Relaxed structures from a DFT study of the reaction Te (adatom) + As (top layer) → Te (top layer) + As (adatom) (an adatom's exchange into the top layer) on clean GaAs(110)

They can include metastable forms and reference structures, such as a clean host or a free molecule. Learned potentials proposed many of the starting structures, and made any amorphous part.

A slab (As30Ga30H12Te), relaxed in r2SCAN+rVV10 with the first 24 atoms held:
73
Lattice="11.9806 0 0 0 11.2954 0 0 0 22.5" pbc="T T F"
H 0 0.529 6.033
H 3.994 0.529 6.033
H 7.987 0.529 6.033
H 1.997 3.73 6
H 5.99 3.73 6
H 9.984 3.73 6
H 0 6.176 6.033
H 3.994 6.176 6.033
H 7.987 6.176 6.033
H 1.997 9.378 6
H 5.99 9.378 6
H 9.984 9.378 6
As 0 1.412 7.282
As 3.994 1.412 7.282
As 7.987 1.412 7.282
Ga 1.997 2.824 7.282
Ga 5.99 2.824 7.282
Ga 9.984 2.824 7.282
As 0 7.06 7.282
As 3.994 7.06 7.282
As 7.987 7.06 7.282
Ga 1.997 8.472 7.282
Ga 5.99 8.472 7.282
Ga 9.984 8.472 7.282
Ga 3.995 5.557 9.211
Ga 7.991 5.566 9.241
Ga 11.975 5.574 9.248
Ga 3.988 11.223 9.245
Ga 7.999 11.224 9.248
Ga 11.976 11.23 9.248
As 9.988 4.148 9.303
As 1.993 4.153 9.303
As 5.992 4.151 9.287
As 1.986 9.819 9.288
As 5.996 9.825 9.283
As 9.988 9.808 9.296
Ga 6.001 2.695 11.231
As 3.987 7.025 11.175
Ga 6.014 8.408 11.248
As 0.009 1.287 11.298
As 3.993 1.285 11.285
As 8.001 1.299 11.285
Ga 1.996 2.716 11.272
Ga 9.993 2.724 11.28
As 7.994 6.976 11.261
As 11.957 6.976 11.278
Ga 1.966 8.397 11.253
Ga 9.967 8.429 11.298
Ga 4.018 5.531 13.084
As 5.99 4.148 13.155
As 2.004 4.153 13.256
As 9.978 4.163 13.268
Ga 0.004 5.563 13.31
Ga 7.973 5.571 13.294
As 2.017 9.768 13.296
As 6.015 9.839 13.261
As 9.946 9.873 13.316
Ga 0.006 11.239 13.404
Ga 3.998 11.244 13.39
Ga 7.945 0.082 13.461
Ga 6.227 8.028 14.815
Ga 10.015 7.995 14.824
Ga 2.001 2.369 14.908
Ga 9.901 2.366 14.9
Ga 1.899 7.921 14.857
Ga 5.732 2.804 15.154
As 4.125 6.824 15.204
As 3.969 1.128 15.497
As 11.939 1.198 15.523
As 8.076 6.716 15.516
As 11.95 6.706 15.53
As 7.81 1.38 15.569
Te 4.477 4.758 16.746

A slab (As30Ga30H12Te), relaxed in r2SCAN+rVV10 with the first 24 atoms held:
73
Lattice="11.9806 0 0 0 11.2954 0 0 0 22.5" pbc="T T F"
H 0 0.529 6.033
H 3.994 0.529 6.033
H 7.987 0.529 6.033
H 1.997 3.73 6
H 5.99 3.73 6
H 9.984 3.73 6
H 0 6.176 6.033
H 3.994 6.176 6.033
H 7.987 6.176 6.033
H 1.997 9.378 6
H 5.99 9.378 6
H 9.984 9.378 6
As 0 1.412 7.282
As 3.994 1.412 7.282
As 7.987 1.412 7.282
Ga 1.997 2.824 7.282
Ga 5.99 2.824 7.282
Ga 9.984 2.824 7.282
As 0 7.06 7.282
As 3.994 7.06 7.282
As 7.987 7.06 7.282
Ga 1.997 8.472 7.282
Ga 5.99 8.472 7.282
Ga 9.984 8.472 7.282
Ga 3.993 5.573 9.243
Ga 3.994 11.204 9.209
Ga 7.995 11.217 9.245
Ga 11.973 11.218 9.246
As 1.986 4.176 9.285
As 6.001 4.176 9.284
As 9.984 4.16 9.299
Ga 7.998 5.58 9.251
Ga 11.971 5.581 9.251
As 1.993 9.8 9.294
As 5.994 9.8 9.291
As 9.984 9.791 9.307
As 3.992 1.393 11.161
Ga 1.961 2.757 11.249
Ga 6.025 2.757 11.248
Ga 1.989 8.347 11.246
Ga 6 8.345 11.24
As 8.006 1.33 11.27
As 11.96 1.33 11.273
Ga 9.982 2.794 11.312
As -0.001 6.933 11.302
As 3.994 6.929 11.28
As 7.991 6.934 11.3
Ga 9.985 8.366 11.287
Ga 3.997 11.191 13.057
As 2.009 9.801 13.185
As 5.979 9.801 13.172
As 1.992 4.142 13.288
As 6.001 4.149 13.284
As 9.979 4.242 13.341
As 9.983 9.805 13.272
Ga 0.008 11.205 13.297
Ga 7.977 11.207 13.294
Ga 3.994 5.577 13.372
Ga 0.031 5.671 13.463
Ga 7.951 5.688 13.469
Ga 1.84 2.303 14.843
Ga 6.166 2.317 14.839
Ga 9.989 2.345 14.829
Ga 9.973 8.022 14.929
Ga 2.171 8.254 15.051
Ga 5.782 8.313 15.082
As 4.01 1.147 15.211
As 8.054 1.052 15.519
As 11.923 1.051 15.522
As 3.993 6.718 15.491
As 0.08 6.968 15.566
As 7.878 6.992 15.571
Te 4.034 10.211 16.6

A slab (As30Ga30H12Te), relaxed in r2SCAN+rVV10 with the first 24 atoms held:
73
Lattice="11.9806 0 0 0 11.2954 0 0 0 22.5" pbc="T T F"
H 0 0.529 6.033
H 3.994 0.529 6.033
H 7.987 0.529 6.033
H 1.997 3.73 6
H 5.99 3.73 6
H 9.984 3.73 6
H 0 6.176 6.033
H 3.994 6.176 6.033
H 7.987 6.176 6.033
H 1.997 9.378 6
H 5.99 9.378 6
H 9.984 9.378 6
As 0 1.412 7.282
As 3.994 1.412 7.282
As 7.987 1.412 7.282
Ga 1.997 2.824 7.282
Ga 5.99 2.824 7.282
Ga 9.984 2.824 7.282
As 0 7.06 7.282
As 3.994 7.06 7.282
As 7.987 7.06 7.282
Ga 1.997 8.472 7.282
Ga 5.99 8.472 7.282
Ga 9.984 8.472 7.282
Ga 3.993 5.58 9.246
Ga 7.994 5.582 9.245
Ga 11.974 5.582 9.245
Ga 3.993 11.196 9.212
As 1.99 4.177 9.277
As 5.997 4.177 9.276
As 9.984 4.16 9.299
As 1.99 9.801 9.297
As 5.997 9.801 9.297
As 9.984 9.79 9.307
Ga 7.995 11.219 9.252
Ga 11.973 11.219 9.252
As 3.994 1.383 11.16
Ga 1.966 2.757 11.233
Ga 6.021 2.757 11.232
As 7.992 1.313 11.281
As 11.975 1.312 11.282
Ga 9.984 2.74 11.276
As 0.003 6.941 11.296
As 7.985 6.941 11.296
As 3.993 6.953 11.287
Ga 1.993 8.377 11.269
Ga 5.994 8.376 11.268
Ga 9.984 8.378 11.296
Ga 3.995 11.289 13.131
As 5.988 9.853 13.249
As 2.024 4.092 13.257
As 5.963 4.092 13.256
As 9.983 4.149 13.29
Ga 3.994 5.551 13.343
As 9.984 9.84 13.281
As 2.001 9.854 13.25
Ga 0.028 5.541 13.36
Ga 7.958 5.541 13.36
Ga 0.001 11.278 13.384
Ga 7.987 11.277 13.383
Ga 2.008 8.008 14.809
Ga 5.979 8.007 14.808
Ga 9.984 7.977 14.813
Ga 9.982 2.343 14.903
Ga 2.04 2.38 14.999
Ga 5.944 2.383 15
As 3.988 0.757 15.536
As 0.017 6.809 15.481
As 3.993 6.809 15.48
As 7.969 6.809 15.48
As 0.01 1.148 15.567
As 7.973 1.148 15.566
Te 3.995 3.189 16.715

A slab (As30Ga30H12Te), relaxed in r2SCAN+rVV10 with the first 24 atoms held:
73
Lattice="11.9806 0 0 0 11.2954 0 0 0 22.5" pbc="T T F"
H 0 0.529 6.033
H 3.994 0.529 6.033
H 7.987 0.529 6.033
H 1.997 3.73 6
H 5.99 3.73 6
H 9.984 3.73 6
H 0 6.176 6.033
H 3.994 6.176 6.033
H 7.987 6.176 6.033
H 1.997 9.378 6
H 5.99 9.378 6
H 9.984 9.378 6
As 0 1.412 7.282
As 3.994 1.412 7.282
As 7.987 1.412 7.282
Ga 1.997 2.824 7.282
Ga 5.99 2.824 7.282
Ga 9.984 2.824 7.282
As 0 7.06 7.282
As 3.994 7.06 7.282
As 7.987 7.06 7.282
Ga 1.997 8.472 7.282
Ga 5.99 8.472 7.282
Ga 9.984 8.472 7.282
Ga 0.01 5.553 9.229
Ga 3.983 5.553 9.229
Ga 7.987 5.564 9.239
Ga 3.998 11.236 9.25
Ga 7.987 11.217 9.236
Ga 11.976 11.236 9.25
As 1.997 4.137 9.296
As 5.992 4.149 9.303
As 9.982 4.149 9.303
As 1.997 9.838 9.279
As 5.985 9.812 9.289
As 9.989 9.812 9.289
As 0.053 6.963 11.231
As 3.941 6.963 11.231
Ga 5.948 8.332 11.211
Ga 10.026 8.332 11.211
As 4.002 1.323 11.287
As 7.987 1.286 11.298
As 11.972 1.323 11.287
Ga 1.997 2.737 11.286
Ga 5.994 2.749 11.303
Ga 9.98 2.749 11.303
As 7.987 6.975 11.252
Ga 1.997 8.445 11.254
Ga 7.988 10.791 13.147
As 5.962 4.272 13.23
As 10.013 4.272 13.229
As 5.877 9.692 13.238
As 10.099 9.692 13.238
As 1.997 4.172 13.278
Ga 0.034 5.643 13.314
Ga 3.96 5.643 13.314
Ga 7.988 5.64 13.333
As 1.997 9.857 13.282
Ga 3.999 0.003 13.379
Ga 11.976 0.003 13.379
As 7.987 1.525 14.346
Ga 1.997 8.009 14.838
Ga 1.997 2.359 14.892
Ga 5.968 7.913 14.858
Ga 10.007 7.913 14.858
Ga 5.931 2.654 15.018
Ga 10.044 2.655 15.018
As 4.034 1.198 15.54
As 11.941 1.198 15.54
As 0.041 6.768 15.519
As 3.953 6.768 15.519
As 7.987 6.777 15.531
Te 7.988 2.565 16.864

A slab (As30Ga30H12Te), relaxed in r2SCAN+rVV10 with the first 24 atoms held:
73
Lattice="11.9806 0 0 0 11.2954 0 0 0 25" pbc="T T F"
H 0 0.529 6.033
H 3.994 0.529 6.033
H 7.987 0.529 6.033
H 1.997 3.73 6
H 5.99 3.73 6
H 9.984 3.73 6
H 0 6.176 6.033
H 3.994 6.176 6.033
H 7.987 6.176 6.033
H 1.997 9.378 6
H 5.99 9.378 6
H 9.984 9.378 6
As 0 1.412 7.282
As 3.994 1.412 7.282
As 7.987 1.412 7.282
Ga 1.997 2.824 7.282
Ga 5.99 2.824 7.282
Ga 9.984 2.824 7.282
As 0 7.06 7.282
As 3.994 7.06 7.282
As 7.987 7.06 7.282
Ga 1.997 8.472 7.282
Ga 5.99 8.472 7.282
Ga 9.984 8.472 7.282
Ga 3.995 5.555 9.212
Ga 7.991 5.568 9.242
Ga 11.973 5.574 9.249
Ga 3.989 11.221 9.245
Ga 8 11.226 9.249
Ga 11.975 11.228 9.247
As 9.988 4.148 9.306
As 1.992 4.152 9.303
As 5.993 4.151 9.286
As 1.985 9.817 9.288
As 5.998 9.824 9.284
As 9.987 9.807 9.297
Ga 6.001 2.693 11.23
As 3.985 7.024 11.176
Ga 6.012 8.406 11.248
As 0.007 1.287 11.296
As 3.994 1.283 11.284
As 8.002 1.296 11.288
Ga 1.998 2.713 11.271
Ga 9.993 2.724 11.284
As 7.993 6.974 11.264
As 11.955 6.975 11.281
Ga 1.964 8.397 11.254
Ga 9.966 8.427 11.298
Ga 4.018 5.531 13.084
As 5.989 4.147 13.153
As 2.005 4.149 13.256
As 9.979 4.162 13.273
Ga 0.006 5.562 13.313
Ga 7.972 5.567 13.297
As 2.017 9.767 13.298
As 6.015 9.838 13.262
As 9.947 9.873 13.316
Ga 0.007 11.24 13.403
Ga 4 11.243 13.391
Ga 7.947 0.08 13.463
Ga 6.221 8.024 14.815
Ga 10.013 7.995 14.824
Ga 1.997 2.365 14.905
Ga 9.9 2.361 14.9
Ga 1.894 7.922 14.86
Ga 5.724 2.802 15.152
As 4.121 6.822 15.207
As 3.964 1.126 15.499
As 11.937 1.193 15.525
As 8.075 6.715 15.515
As 11.946 6.706 15.534
As 7.808 1.381 15.569
Te 4.49 4.758 16.751

A slab (As30Ga30H12Te), relaxed in r2SCAN+rVV10 with the first 24 atoms held:
73
Lattice="11.9806 0 0 0 11.2954 0 0 0 25" pbc="T T F"
H 0 0.529 6.033
H 3.994 0.529 6.033
H 7.987 0.529 6.033
H 1.997 3.73 6
H 5.99 3.73 6
H 9.984 3.73 6
H 0 6.176 6.033
H 3.994 6.176 6.033
H 7.987 6.176 6.033
H 1.997 9.378 6
H 5.99 9.378 6
H 9.984 9.378 6
As 0 1.412 7.282
As 3.994 1.412 7.282
As 7.987 1.412 7.282
Ga 1.997 2.824 7.282
Ga 5.99 2.824 7.282
Ga 9.984 2.824 7.282
As 0 7.06 7.282
As 3.994 7.06 7.282
As 7.987 7.06 7.282
Ga 1.997 8.472 7.282
Ga 5.99 8.472 7.282
Ga 9.984 8.472 7.282
Ga 0.006 5.569 9.247
Ga 3.988 5.569 9.247
Ga 7.986 5.558 9.228
Ga 0.006 11.223 9.238
Ga 7.985 11.225 9.241
As 1.999 4.145 9.309
As 5.983 4.154 9.297
As 9.988 4.16 9.287
As 2 9.808 9.296
As 5.986 9.816 9.285
As 9.988 9.822 9.277
Ga 3.992 11.229 9.251
As 7.998 7.002 11.207
Ga 5.991 8.393 11.247
Ga 9.997 8.405 11.237
As 3.995 1.29 11.307
As 7.987 1.321 11.263
As 11.975 1.304 11.27
Ga 1.994 2.73 11.297
Ga 5.985 2.734 11.271
Ga 9.991 2.736 11.251
As 3.992 6.977 11.273
As 11.975 6.965 11.272
Ga 1.984 8.383 11.267
As 9.979 4.181 13.225
As 9.946 9.757 13.246
As 1.971 4.195 13.296
As 6.051 4.201 13.251
Ga 4.015 5.537 13.273
Ga 8.042 5.701 13.273
As 1.971 9.833 13.258
As 6.028 9.756 13.252
Ga 7.992 11.231 13.316
Ga 11.922 11.222 13.33
Ga 11.941 5.633 13.362
Ga 4.03 11.197 13.387
Ga 1.993 2.32 14.823
Ga 6.013 2.359 14.813
Ga 9.966 2.359 14.805
Ga 1.71 8.09 14.887
Ga 6.314 8.225 15.114
Ga 9.848 8.231 15.16
As 7.991 1.143 15.476
As 4.013 1.171 15.5
As 11.958 1.152 15.475
As 7.779 6.257 15.632
As 11.8 6.796 15.559
Te 3.976 6.934 15.592
As 8.088 8.514 16.76
